Relaxed structures from a DFT study of an adlayer of HCOO on Ir(111)

They can include metastable forms and reference structures, such as a clean host or a free molecule. Learned potentials proposed many of the starting structures, and made any amorphous part.

A slab (CHIr96O2), relaxed in rev-vdW-DF2 with the first 64 atoms held:
100
Lattice="10.9144 0 0 -5.4572 9.4522 0 0 0 27.5" pbc="T T F"
Ir 1.364 0.788 6
Ir 4.093 0.788 6
Ir 6.822 0.788 6
Ir 9.55 0.788 6
Ir 0 3.151 6
Ir 2.729 3.151 6
Ir 5.457 3.151 6
Ir 8.186 3.151 6
Ir -1.364 5.514 6
Ir 1.364 5.514 6
Ir 4.093 5.514 6
Ir 6.822 5.514 6
Ir -2.729 7.877 6
Ir 0 7.877 6
Ir 2.729 7.877 6
Ir 5.457 7.877 6
Ir 0 0 8.228
Ir 2.729 0 8.228
Ir 5.457 0 8.228
Ir 8.186 0 8.228
Ir -1.364 2.363 8.228
Ir 1.364 2.363 8.228
Ir 4.093 2.363 8.228
Ir 6.822 2.363 8.228
Ir -2.729 4.726 8.228
Ir 0 4.726 8.228
Ir 2.729 4.726 8.228
Ir 5.457 4.726 8.228
Ir -4.093 7.089 8.228
Ir -1.364 7.089 8.228
Ir 1.364 7.089 8.228
Ir 4.093 7.089 8.228
Ir 0 1.575 10.456
Ir 2.729 1.575 10.456
Ir 5.457 1.575 10.456
Ir 8.186 1.575 10.456
Ir -1.364 3.938 10.456
Ir 1.364 3.938 10.456
Ir 4.093 3.938 10.456
Ir 6.822 3.938 10.456
Ir -2.729 6.301 10.456
Ir 0 6.301 10.456
Ir 2.729 6.301 10.456
Ir 5.457 6.301 10.456
Ir -4.093 8.665 10.456
Ir -1.364 8.665 10.456
Ir 1.364 8.665 10.456
Ir 4.093 8.665 10.456
Ir 1.364 0.788 12.684
Ir 4.093 0.788 12.684
Ir 6.822 0.788 12.684
Ir 9.55 0.788 12.684
Ir 0 3.151 12.684
Ir 2.729 3.151 12.684
Ir 5.457 3.151 12.684
Ir 8.186 3.151 12.684
Ir -1.364 5.514 12.684
Ir 1.364 5.514 12.684
Ir 4.093 5.514 12.684
Ir 6.822 5.514 12.684
Ir -2.729 7.877 12.684
Ir 0 7.877 12.684
Ir 2.729 7.877 12.684
Ir 5.457 7.877 12.684
Ir 2.738 0 14.894
Ir -1.36 2.358 14.896
Ir 1.374 2.366 14.892
Ir 4.099 2.361 14.899
Ir 6.828 2.359 14.899
Ir -2.726 4.722 14.897
Ir 0.007 4.725 14.893
Ir 2.734 4.744 14.93
Ir 5.46 4.727 14.9
Ir -4.091 7.087 14.896
Ir -1.36 7.088 14.893
Ir 1.369 7.087 14.927
Ir 4.084 7.08 14.919
Ir 0.021 9.439 14.933
Ir 2.722 9.441 14.92
Ir 5.458 9.446 14.891
Ir 0.017 1.572 17.079
Ir 2.74 1.571 17.079
Ir 5.465 1.584 17.08
Ir 8.206 1.586 17.076
Ir -1.354 3.927 17.081
Ir 1.365 3.919 17.075
Ir 4.115 3.919 17.08
Ir 6.833 3.932 17.084
Ir -2.721 6.294 17.079
Ir -0.034 6.272 17.066
Ir 2.743 6.286 17.148
Ir 5.491 6.294 17.079
Ir -4.076 8.661 17.078
Ir -1.373 8.655 17.078
Ir 1.372 8.666 17.15
Ir 4.147 8.681 17.061
O 2.642 6.492 19.239
O 1.499 8.47 19.239
C 2.071 7.481 19.787
H 2.075 7.483 20.892

A slab (C3H3Ir96O6), relaxed in rev-vdW-DF2 with the first 64 atoms held:
108
Lattice="10.9144 0 0 -5.4572 9.4522 0 0 0 27.5" pbc="T T F"
Ir 1.364 0.788 6
Ir 4.093 0.788 6
Ir 6.822 0.788 6
Ir 9.55 0.788 6
Ir 0 3.151 6
Ir 2.729 3.151 6
Ir 5.457 3.151 6
Ir 8.186 3.151 6
Ir -1.364 5.514 6
Ir 1.364 5.514 6
Ir 4.093 5.514 6
Ir 6.822 5.514 6
Ir -2.729 7.877 6
Ir 0 7.877 6
Ir 2.729 7.877 6
Ir 5.457 7.877 6
Ir 0 0 8.228
Ir 2.729 0 8.228
Ir 5.457 0 8.228
Ir 8.186 0 8.228
Ir -1.364 2.363 8.228
Ir 1.364 2.363 8.228
Ir 4.093 2.363 8.228
Ir 6.822 2.363 8.228
Ir -2.729 4.726 8.228
Ir 0 4.726 8.228
Ir 2.729 4.726 8.228
Ir 5.457 4.726 8.228
Ir -4.093 7.089 8.228
Ir -1.364 7.089 8.228
Ir 1.364 7.089 8.228
Ir 4.093 7.089 8.228
Ir 0 1.575 10.456
Ir 2.729 1.575 10.456
Ir 5.457 1.575 10.456
Ir 8.186 1.575 10.456
Ir -1.364 3.938 10.456
Ir 1.364 3.938 10.456
Ir 4.093 3.938 10.456
Ir 6.822 3.938 10.456
Ir -2.729 6.301 10.456
Ir 0 6.301 10.456
Ir 2.729 6.301 10.456
Ir 5.457 6.301 10.456
Ir -4.093 8.665 10.456
Ir -1.364 8.665 10.456
Ir 1.364 8.665 10.456
Ir 4.093 8.665 10.456
Ir 1.364 0.788 12.684
Ir 4.093 0.788 12.684
Ir 6.822 0.788 12.684
Ir 9.55 0.788 12.684
Ir 0 3.151 12.684
Ir 2.729 3.151 12.684
Ir 5.457 3.151 12.684
Ir 8.186 3.151 12.684
Ir -1.364 5.514 12.684
Ir 1.364 5.514 12.684
Ir 4.093 5.514 12.684
Ir 6.822 5.514 12.684
Ir -2.729 7.877 12.684
Ir 0 7.877 12.684
Ir 2.729 7.877 12.684
Ir 5.457 7.877 12.684
Ir 5.467 -0.001 14.88
Ir 8.212 0 14.944
Ir 1.364 2.339 14.94
Ir -1.354 2.355 14.915
Ir 4.085 2.35 14.912
Ir 6.842 2.352 14.916
Ir -2.729 4.729 14.88
Ir 0.005 4.718 14.88
Ir 2.733 4.717 14.878
Ir 5.463 4.74 14.91
Ir -4.1 7.1 14.941
Ir -1.364 7.087 14.879
Ir 1.372 7.089 14.879
Ir 4.101 7.094 14.914
Ir -2.73 9.445 14.914
Ir -5.45 9.449 14.964
Ir -0.016 1.613 17.127
Ir 2.765 1.58 17.133
Ir 5.472 1.568 17.062
Ir 8.175 1.584 17.136
Ir 4.095 3.933 17.058
Ir 6.831 3.937 17.061
Ir -1.36 3.985 17.053
Ir 1.373 3.961 17.065
Ir -2.688 6.283 17.066
Ir 0.013 6.293 17.071
Ir 2.694 6.267 17.052
Ir 5.466 6.266 17.134
Ir -1.303 8.632 17.052
Ir 1.35 8.641 17.065
Ir 4.082 8.615 17.129
Ir -4.031 8.659 17.124
O 2.704 1.38 19.226
O 8.381 1.617 19.228
O -0.251 1.663 19.221
O 5.338 6.42 19.227
O 4.158 8.374 19.221
O -3.856 8.833 19.218
C 2.151 0.382 19.77
C 9.521 1.637 19.773
C 4.751 7.397 19.773
H 2.156 0.376 20.875
H 9.523 1.646 20.877
H 4.743 7.395 20.877

A slab (C3H3Ir96O6), relaxed in rev-vdW-DF2 with the first 64 atoms held:
108
Lattice="10.9144 0 0 -5.4572 9.4522 0 0 0 27.5" pbc="T T F"
Ir 1.364 0.788 6
Ir 4.093 0.788 6
Ir 6.822 0.788 6
Ir 9.55 0.788 6
Ir 0 3.151 6
Ir 2.729 3.151 6
Ir 5.457 3.151 6
Ir 8.186 3.151 6
Ir -1.364 5.514 6
Ir 1.364 5.514 6
Ir 4.093 5.514 6
Ir 6.822 5.514 6
Ir -2.729 7.877 6
Ir 0 7.877 6
Ir 2.729 7.877 6
Ir 5.457 7.877 6
Ir 0 0 8.228
Ir 2.729 0 8.228
Ir 5.457 0 8.228
Ir 8.186 0 8.228
Ir -1.364 2.363 8.228
Ir 1.364 2.363 8.228
Ir 4.093 2.363 8.228
Ir 6.822 2.363 8.228
Ir -2.729 4.726 8.228
Ir 0 4.726 8.228
Ir 2.729 4.726 8.228
Ir 5.457 4.726 8.228
Ir -4.093 7.089 8.228
Ir -1.364 7.089 8.228
Ir 1.364 7.089 8.228
Ir 4.093 7.089 8.228
Ir 0 1.575 10.456
Ir 2.729 1.575 10.456
Ir 5.457 1.575 10.456
Ir 8.186 1.575 10.456
Ir -1.364 3.938 10.456
Ir 1.364 3.938 10.456
Ir 4.093 3.938 10.456
Ir 6.822 3.938 10.456
Ir -2.729 6.301 10.456
Ir 0 6.301 10.456
Ir 2.729 6.301 10.456
Ir 5.457 6.301 10.456
Ir -4.093 8.665 10.456
Ir -1.364 8.665 10.456
Ir 1.364 8.665 10.456
Ir 4.093 8.665 10.456
Ir 1.364 0.788 12.684
Ir 4.093 0.788 12.684
Ir 6.822 0.788 12.684
Ir 9.55 0.788 12.684
Ir 0 3.151 12.684
Ir 2.729 3.151 12.684
Ir 5.457 3.151 12.684
Ir 8.186 3.151 12.684
Ir -1.364 5.514 12.684
Ir 1.364 5.514 12.684
Ir 4.093 5.514 12.684
Ir 6.822 5.514 12.684
Ir -2.729 7.877 12.684
Ir 0 7.877 12.684
Ir 2.729 7.877 12.684
Ir 5.457 7.877 12.684
Ir 5.467 0.023 14.911
Ir 1.371 2.359 14.878
Ir 4.105 2.368 14.914
Ir 6.817 2.374 14.943
Ir 9.552 2.357 14.881
Ir -2.727 4.722 14.914
Ir 0.006 4.726 14.878
Ir 2.757 4.713 14.915
Ir -1.374 7.079 14.909
Ir 1.368 7.09 14.879
Ir 4.104 7.082 14.916
Ir 6.822 7.07 14.932
Ir -2.726 9.445 14.879
Ir 2.744 9.446 14.918
Ir 5.45 9.437 14.907
Ir 5.467 4.726 14.968
Ir 0.018 1.58 17.065
Ir 2.698 1.551 17.052
Ir 5.461 1.551 17.137
Ir 8.225 1.568 17.066
Ir -1.301 3.908 17.051
Ir 1.36 3.928 17.068
Ir 4.071 3.925 17.136
Ir 6.884 3.938 17.123
Ir -2.688 6.308 17.132
Ir 0.024 6.297 17.062
Ir 2.684 6.292 17.053
Ir 5.436 6.328 17.125
Ir 1.36 8.644 17.065
Ir -4.052 8.692 17.056
Ir -1.355 8.664 17.058
Ir 4.092 8.675 17.14
O 5.322 1.736 19.227
O 4.157 3.704 19.223
O 7.063 4.113 19.215
O -2.73 6.101 19.227
O 5.308 6.51 19.221
O 4.184 8.494 19.242
C 4.743 2.722 19.77
C 7.625 5.105 19.769
C 4.741 7.495 19.781
H 4.739 2.722 20.875
H 7.636 5.09 20.874
H 4.735 7.48 20.886

A slab (C3H3Ir96O6), relaxed in rev-vdW-DF2 with the first 64 atoms held:
108
Lattice="10.9144 0 0 -5.4572 9.4522 0 0 0 27.5" pbc="T T F"
Ir 1.364 0.788 6
Ir 4.093 0.788 6
Ir 6.822 0.788 6
Ir 9.55 0.788 6
Ir 0 3.151 6
Ir 2.729 3.151 6
Ir 5.457 3.151 6
Ir 8.186 3.151 6
Ir -1.364 5.514 6
Ir 1.364 5.514 6
Ir 4.093 5.514 6
Ir 6.822 5.514 6
Ir -2.729 7.877 6
Ir 0 7.877 6
Ir 2.729 7.877 6
Ir 5.457 7.877 6
Ir 0 0 8.228
Ir 2.729 0 8.228
Ir 5.457 0 8.228
Ir 8.186 0 8.228
Ir -1.364 2.363 8.228
Ir 1.364 2.363 8.228
Ir 4.093 2.363 8.228
Ir 6.822 2.363 8.228
Ir -2.729 4.726 8.228
Ir 0 4.726 8.228
Ir 2.729 4.726 8.228
Ir 5.457 4.726 8.228
Ir -4.093 7.089 8.228
Ir -1.364 7.089 8.228
Ir 1.364 7.089 8.228
Ir 4.093 7.089 8.228
Ir 0 1.575 10.456
Ir 2.729 1.575 10.456
Ir 5.457 1.575 10.456
Ir 8.186 1.575 10.456
Ir -1.364 3.938 10.456
Ir 1.364 3.938 10.456
Ir 4.093 3.938 10.456
Ir 6.822 3.938 10.456
Ir -2.729 6.301 10.456
Ir 0 6.301 10.456
Ir 2.729 6.301 10.456
Ir 5.457 6.301 10.456
Ir -4.093 8.665 10.456
Ir -1.364 8.665 10.456
Ir 1.364 8.665 10.456
Ir 4.093 8.665 10.456
Ir 1.364 0.788 12.684
Ir 4.093 0.788 12.684
Ir 6.822 0.788 12.684
Ir 9.55 0.788 12.684
Ir 0 3.151 12.684
Ir 2.729 3.151 12.684
Ir 5.457 3.151 12.684
Ir 8.186 3.151 12.684
Ir -1.364 5.514 12.684
Ir 1.364 5.514 12.684
Ir 4.093 5.514 12.684
Ir 6.822 5.514 12.684
Ir -2.729 7.877 12.684
Ir 0 7.877 12.684
Ir 2.729 7.877 12.684
Ir 5.457 7.877 12.684
Ir 0.014 0.004 14.933
Ir 5.467 0.022 14.918
Ir 8.194 0.014 14.911
Ir 1.367 2.342 14.942
Ir 6.825 2.349 14.932
Ir -1.358 2.358 14.914
Ir 0.015 4.72 14.88
Ir 2.751 4.704 14.921
Ir 5.452 4.712 14.898
Ir 8.184 4.723 14.87
Ir -4.086 7.107 14.915
Ir -1.354 7.096 14.878
Ir 1.375 7.088 14.885
Ir 4.101 7.091 14.885
Ir -2.724 9.451 14.919
Ir 4.085 2.35 14.953
Ir -1.356 3.987 17.049
Ir 6.867 3.98 17.045
Ir 2.711 1.55 17.125
Ir -0.027 1.596 17.127
Ir 5.474 1.56 17.136
Ir 8.196 1.57 17.131
Ir 1.353 3.966 17.067
Ir 4.105 3.952 17.142
Ir -2.702 6.288 17.063
Ir 0.015 6.295 17.073
Ir 2.737 6.302 17.073
Ir 5.464 6.297 17.061
Ir -4.077 8.626 17.138
Ir -1.313 8.614 17.054
Ir 1.38 8.629 17.068
Ir 4.084 8.609 17.061
O 2.618 1.332 19.216
O -0.259 1.621 19.232
O 8.376 1.594 19.231
O 5.429 1.792 19.216
O 4.29 3.775 19.23
O -3.931 8.78 19.233
C 2.072 0.333 19.773
C 9.513 1.612 19.782
C 4.865 2.784 19.768
H 2.081 0.339 20.877
H 9.513 1.62 20.887
H 4.891 2.791 20.872

A slab (C3H3Ir96O6), relaxed in rev-vdW-DF2 with the first 64 atoms held:
108
Lattice="10.9144 0 0 -5.4572 9.4522 0 0 0 27.5" pbc="T T F"
Ir 1.364 0.788 6
Ir 4.093 0.788 6
Ir 6.822 0.788 6
Ir 9.55 0.788 6
Ir 0 3.151 6
Ir 2.729 3.151 6
Ir 5.457 3.151 6
Ir 8.186 3.151 6
Ir -1.364 5.514 6
Ir 1.364 5.514 6
Ir 4.093 5.514 6
Ir 6.822 5.514 6
Ir -2.729 7.877 6
Ir 0 7.877 6
Ir 2.729 7.877 6
Ir 5.457 7.877 6
Ir 0 0 8.228
Ir 2.729 0 8.228
Ir 5.457 0 8.228
Ir 8.186 0 8.228
Ir -1.364 2.363 8.228
Ir 1.364 2.363 8.228
Ir 4.093 2.363 8.228
Ir 6.822 2.363 8.228
Ir -2.729 4.726 8.228
Ir 0 4.726 8.228
Ir 2.729 4.726 8.228
Ir 5.457 4.726 8.228
Ir -4.093 7.089 8.228
Ir -1.364 7.089 8.228
Ir 1.364 7.089 8.228
Ir 4.093 7.089 8.228
Ir 0 1.575 10.456
Ir 2.729 1.575 10.456
Ir 5.457 1.575 10.456
Ir 8.186 1.575 10.456
Ir -1.364 3.938 10.456
Ir 1.364 3.938 10.456
Ir 4.093 3.938 10.456
Ir 6.822 3.938 10.456
Ir -2.729 6.301 10.456
Ir 0 6.301 10.456
Ir 2.729 6.301 10.456
Ir 5.457 6.301 10.456
Ir -4.093 8.665 10.456
Ir -1.364 8.665 10.456
Ir 1.364 8.665 10.456
Ir 4.093 8.665 10.456
Ir 1.364 0.788 12.684
Ir 4.093 0.788 12.684
Ir 6.822 0.788 12.684
Ir 9.55 0.788 12.684
Ir 0 3.151 12.684
Ir 2.729 3.151 12.684
Ir 5.457 3.151 12.684
Ir 8.186 3.151 12.684
Ir -1.364 5.514 12.684
Ir 1.364 5.514 12.684
Ir 4.093 5.514 12.684
Ir 6.822 5.514 12.684
Ir -2.729 7.877 12.684
Ir 0 7.877 12.684
Ir 2.729 7.877 12.684
Ir 5.457 7.877 12.684
Ir 5.467 0.021 14.91
Ir 1.38 2.35 14.905
Ir 4.099 2.349 14.931
Ir -1.356 2.359 14.881
Ir 6.823 2.364 14.912
Ir -0.002 4.723 14.881
Ir 2.738 4.72 14.88
Ir 5.473 4.734 14.935
Ir 8.169 4.718 14.917
Ir -1.366 7.086 14.88
Ir 1.366 7.09 14.876
Ir 4.1 7.088 14.918
Ir 6.814 7.094 14.947
Ir -5.446 9.434 14.935
Ir -2.725 9.448 14.916
Ir 2.75 9.439 14.918
Ir 4.05 3.96 17.049
Ir -0.019 1.609 17.056
Ir 2.728 1.586 17.129
Ir 5.482 1.564 17.126
Ir 8.231 1.563 17.053
Ir -1.341 3.937 17.069
Ir 1.359 3.948 17.068
Ir 6.842 3.928 17.131
Ir -2.679 6.29 17.069
Ir 0.007 6.291 17.068
Ir 2.688 6.275 17.051
Ir 5.45 6.294 17.137
Ir -1.311 8.622 17.052
Ir 1.369 8.639 17.063
Ir -4.041 8.671 17.124
Ir 4.083 8.661 17.144
O 2.637 1.423 19.228
O 5.597 1.751 19.224
O 6.722 3.74 19.224
O 5.303 6.456 19.224
O 4.158 8.435 19.236
O -3.882 8.857 19.226
C 2.113 0.412 19.776
C 6.155 2.748 19.77
C 4.73 7.442 19.776
H 2.123 0.406 20.882
H 6.146 2.755 20.875
H 4.721 7.429 20.88

A slab (C5H5Ir96O10), relaxed in rev-vdW-DF2 with the first 64 atoms held:
116
Lattice="10.9144 0 0 -5.4572 9.4522 0 0 0 27.5" pbc="T T F"
Ir 1.364 0.788 6
Ir 4.093 0.788 6
Ir 6.822 0.788 6
Ir 9.55 0.788 6
Ir 0 3.151 6
Ir 2.729 3.151 6
Ir 5.457 3.151 6
Ir 8.186 3.151 6
Ir -1.364 5.514 6
Ir 1.364 5.514 6
Ir 4.093 5.514 6
Ir 6.822 5.514 6
Ir -2.729 7.877 6
Ir 0 7.877 6
Ir 2.729 7.877 6
Ir 5.457 7.877 6
Ir 0 0 8.228
Ir 2.729 0 8.228
Ir 5.457 0 8.228
Ir 8.186 0 8.228
Ir -1.364 2.363 8.228
Ir 1.364 2.363 8.228
Ir 4.093 2.363 8.228
Ir 6.822 2.363 8.228
Ir -2.729 4.726 8.228
Ir 0 4.726 8.228
Ir 2.729 4.726 8.228
Ir 5.457 4.726 8.228
Ir -4.093 7.089 8.228
Ir -1.364 7.089 8.228
Ir 1.364 7.089 8.228
Ir 4.093 7.089 8.228
Ir 0 1.575 10.456
Ir 2.729 1.575 10.456
Ir 5.457 1.575 10.456
Ir 8.186 1.575 10.456
Ir -1.364 3.938 10.456
Ir 1.364 3.938 10.456
Ir 4.093 3.938 10.456
Ir 6.822 3.938 10.456
Ir -2.729 6.301 10.456
Ir 0 6.301 10.456
Ir 2.729 6.301 10.456
Ir 5.457 6.301 10.456
Ir -4.093 8.665 10.456
Ir -1.364 8.665 10.456
Ir 1.364 8.665 10.456
Ir 4.093 8.665 10.456
Ir 1.364 0.788 12.684
Ir 4.093 0.788 12.684
Ir 6.822 0.788 12.684
Ir 9.55 0.788 12.684
Ir 0 3.151 12.684
Ir 2.729 3.151 12.684
Ir 5.457 3.151 12.684
Ir 8.186 3.151 12.684
Ir -1.364 5.514 12.684
Ir 1.364 5.514 12.684
Ir 4.093 5.514 12.684
Ir 6.822 5.514 12.684
Ir -2.729 7.877 12.684
Ir 0 7.877 12.684
Ir 2.729 7.877 12.684
Ir 5.457 7.877 12.684
Ir 5.467 0.02 14.898
Ir 8.217 0.006 14.925
Ir 1.362 2.342 14.93
Ir 4.095 2.345 14.918
Ir -1.355 2.375 14.937
Ir 6.843 2.357 14.936
Ir -0.016 4.713 14.889
Ir 2.731 4.715 14.861
Ir 5.475 4.729 14.915
Ir 8.173 4.72 14.938
Ir -1.375 7.08 14.887
Ir 1.367 7.093 14.858
Ir 4.109 7.093 14.901
Ir -2.726 9.446 14.908
Ir -4.086 7.088 14.959
Ir -5.445 9.446 14.95
Ir 4.045 3.961 17.031
Ir 0.049 6.318 17.034
Ir 2.696 6.276 17.034
Ir -1.301 8.639 17.036
Ir 1.365 8.63 17.05
Ir 8.21 1.544 17.11
Ir 0.001 1.598 17.114
Ir 2.744 1.581 17.122
Ir 5.465 1.555 17.116
Ir 6.785 3.921 17.106
Ir -1.336 3.982 17.114
Ir 1.388 3.963 17.053
Ir -2.689 6.311 17.12
Ir 5.437 6.282 17.117
Ir 4.084 8.611 17.115
Ir -4.037 8.672 17.116
O 2.682 1.389 19.215
O 8.421 1.531 19.198
O -0.216 1.605 19.201
O 5.529 1.754 19.208
O 6.614 3.762 19.198
O -1.4 4.219 19.218
O -2.558 6.184 19.209
O 5.318 6.406 19.209
O 4.152 8.367 19.218
O -3.86 8.832 19.206
C 9.559 1.567 19.749
C 2.143 0.383 19.757
C 6.066 2.761 19.75
C -1.987 5.202 19.762
C 4.743 7.386 19.762
H 2.157 0.371 20.862
H 9.558 1.564 20.854
H 6.043 2.78 20.855
H -1.982 5.213 20.867
H 4.743 7.379 20.867

A slab (C5H5Ir96O10), relaxed in rev-vdW-DF2 with the first 64 atoms held:
116
Lattice="10.9144 0 0 -5.4572 9.4522 0 0 0 27.5" pbc="T T F"
Ir 1.364 0.788 6
Ir 4.093 0.788 6
Ir 6.822 0.788 6
Ir 9.55 0.788 6
Ir 0 3.151 6
Ir 2.729 3.151 6
Ir 5.457 3.151 6
Ir 8.186 3.151 6
Ir -1.364 5.514 6
Ir 1.364 5.514 6
Ir 4.093 5.514 6
Ir 6.822 5.514 6
Ir -2.729 7.877 6
Ir 0 7.877 6
Ir 2.729 7.877 6
Ir 5.457 7.877 6
Ir 0 0 8.228
Ir 2.729 0 8.228
Ir 5.457 0 8.228
Ir 8.186 0 8.228
Ir -1.364 2.363 8.228
Ir 1.364 2.363 8.228
Ir 4.093 2.363 8.228
Ir 6.822 2.363 8.228
Ir -2.729 4.726 8.228
Ir 0 4.726 8.228
Ir 2.729 4.726 8.228
Ir 5.457 4.726 8.228
Ir -4.093 7.089 8.228
Ir -1.364 7.089 8.228
Ir 1.364 7.089 8.228
Ir 4.093 7.089 8.228
Ir 0 1.575 10.456
Ir 2.729 1.575 10.456
Ir 5.457 1.575 10.456
Ir 8.186 1.575 10.456
Ir -1.364 3.938 10.456
Ir 1.364 3.938 10.456
Ir 4.093 3.938 10.456
Ir 6.822 3.938 10.456
Ir -2.729 6.301 10.456
Ir 0 6.301 10.456
Ir 2.729 6.301 10.456
Ir 5.457 6.301 10.456
Ir -4.093 8.665 10.456
Ir -1.364 8.665 10.456
Ir 1.364 8.665 10.456
Ir 4.093 8.665 10.456
Ir 1.364 0.788 12.684
Ir 4.093 0.788 12.684
Ir 6.822 0.788 12.684
Ir 9.55 0.788 12.684
Ir 0 3.151 12.684
Ir 2.729 3.151 12.684
Ir 5.457 3.151 12.684
Ir 8.186 3.151 12.684
Ir -1.364 5.514 12.684
Ir 1.364 5.514 12.684
Ir 4.093 5.514 12.684
Ir 6.822 5.514 12.684
Ir -2.729 7.877 12.684
Ir 0 7.877 12.684
Ir 2.729 7.877 12.684
Ir 5.457 7.877 12.684
Ir 5.47 0.014 14.938
Ir 1.366 2.333 14.922
Ir 4.096 2.343 14.918
Ir 9.554 2.347 14.9
Ir 6.834 2.35 14.935
Ir -0.001 4.72 14.86
Ir 2.734 4.719 14.861
Ir 5.471 4.733 14.916
Ir 8.167 4.719 14.9
Ir -4.098 7.098 14.936
Ir -1.361 7.101 14.891
Ir 1.368 7.109 14.884
Ir 4.099 7.093 14.905
Ir -2.71 9.438 14.941
Ir -5.449 9.445 14.95
Ir 2.739 9.443 14.955
Ir -1.342 3.977 17.04
Ir 1.366 3.955 17.048
Ir 4.045 3.96 17.032
Ir 0.015 6.248 17.034
Ir 2.703 6.251 17.038
Ir -0.009 1.613 17.109
Ir 2.731 1.593 17.12
Ir 5.459 1.615 17.107
Ir 8.219 1.573 17.107
Ir 6.837 3.951 17.116
Ir -2.692 6.278 17.051
Ir 5.458 6.284 17.123
Ir -1.313 8.615 17.119
Ir 1.378 8.623 17.114
Ir 4.101 8.614 17.117
Ir -4.044 8.655 17.118
O 2.636 1.415 19.204
O 8.411 1.579 19.198
O -0.23 1.681 19.213
O 5.519 1.839 19.198
O 6.664 3.814 19.208
O 5.314 6.42 19.219
O 4.165 8.391 19.205
O -1.069 8.547 19.217
O 1.212 8.568 19.208
O -3.91 8.859 19.203
C 2.095 0.412 19.749
C 6.08 2.833 19.75
C 9.544 1.622 19.757
C 4.74 7.407 19.76
C 0.075 8.562 19.761
H 2.096 0.411 20.854
H 9.535 1.622 20.862
H 6.041 2.848 20.854
H 4.726 7.407 20.865
H 0.079 8.548 20.866

A slab (C5H5Ir96O10), relaxed in rev-vdW-DF2 with the first 64 atoms held:
116
Lattice="10.9144 0 0 -5.4572 9.4522 0 0 0 27.5" pbc="T T F"
Ir 1.364 0.788 6
Ir 4.093 0.788 6
Ir 6.822 0.788 6
Ir 9.55 0.788 6
Ir 0 3.151 6
Ir 2.729 3.151 6
Ir 5.457 3.151 6
Ir 8.186 3.151 6
Ir -1.364 5.514 6
Ir 1.364 5.514 6
Ir 4.093 5.514 6
Ir 6.822 5.514 6
Ir -2.729 7.877 6
Ir 0 7.877 6
Ir 2.729 7.877 6
Ir 5.457 7.877 6
Ir 0 0 8.228
Ir 2.729 0 8.228
Ir 5.457 0 8.228
Ir 8.186 0 8.228
Ir -1.364 2.363 8.228
Ir 1.364 2.363 8.228
Ir 4.093 2.363 8.228
Ir 6.822 2.363 8.228
Ir -2.729 4.726 8.228
Ir 0 4.726 8.228
Ir 2.729 4.726 8.228
Ir 5.457 4.726 8.228
Ir -4.093 7.089 8.228
Ir -1.364 7.089 8.228
Ir 1.364 7.089 8.228
Ir 4.093 7.089 8.228
Ir 0 1.575 10.456
Ir 2.729 1.575 10.456
Ir 5.457 1.575 10.456
Ir 8.186 1.575 10.456
Ir -1.364 3.938 10.456
Ir 1.364 3.938 10.456
Ir 4.093 3.938 10.456
Ir 6.822 3.938 10.456
Ir -2.729 6.301 10.456
Ir 0 6.301 10.456
Ir 2.729 6.301 10.456
Ir 5.457 6.301 10.456
Ir -4.093 8.665 10.456
Ir -1.364 8.665 10.456
Ir 1.364 8.665 10.456
Ir 4.093 8.665 10.456
Ir 1.364 0.788 12.684
Ir 4.093 0.788 12.684
Ir 6.822 0.788 12.684
Ir 9.55 0.788 12.684
Ir 0 3.151 12.684
Ir 2.729 3.151 12.684
Ir 5.457 3.151 12.684
Ir 8.186 3.151 12.684
Ir -1.364 5.514 12.684
Ir 1.364 5.514 12.684
Ir 4.093 5.514 12.684
Ir 6.822 5.514 12.684
Ir -2.729 7.877 12.684
Ir 0 7.877 12.684
Ir 2.729 7.877 12.684
Ir 5.457 7.877 12.684
Ir 5.467 0.024 14.899
Ir 8.207 0.007 14.93
Ir 1.368 2.339 14.925
Ir -1.36 2.354 14.898
Ir 4.09 2.354 14.938
Ir 0.012 4.72 14.863
Ir 2.758 4.704 14.901
Ir 5.47 4.722 14.947
Ir 8.185 4.725 14.893
Ir -4.088 7.088 14.948
Ir -1.372 7.082 14.893
Ir 1.373 7.093 14.865
Ir 4.106 7.087 14.903
Ir -5.451 9.445 14.949
Ir -2.729 9.444 14.907
Ir 6.83 2.366 14.952
Ir -1.304 3.965 17.02
Ir 2.685 6.284 17.039
Ir -1.306 8.634 17.038
Ir -0.014 1.605 17.116
Ir 2.715 1.556 17.11
Ir 5.468 1.552 17.125
Ir 8.2 1.566 17.116
Ir 4.076 3.934 17.122
Ir 1.358 3.962 17.053
Ir 6.877 3.96 17.102
Ir -2.674 6.299 17.114
Ir 0.03 6.296 17.054
Ir 5.431 6.305 17.107
Ir 1.355 8.629 17.052
Ir 4.072 8.625 17.116
Ir -4.05 8.662 17.112
O 2.616 1.358 19.208
O 8.382 1.594 19.201
O -0.252 1.664 19.221
O 5.394 1.772 19.201
O 4.217 3.735 19.201
O 7.066 4.143 19.196
O -2.705 6.117 19.213
O 5.29 6.446 19.201
O 4.11 8.394 19.218
O -3.911 8.802 19.206
C 4.816 2.76 19.744
C 2.078 0.356 19.758
C 9.514 1.623 19.759
C 7.631 5.13 19.752
C 4.698 7.413 19.76
H 4.838 2.771 20.848
H 2.08 0.354 20.863
H 9.502 1.624 20.864
H 7.63 5.12 20.858
H 4.682 7.392 20.865
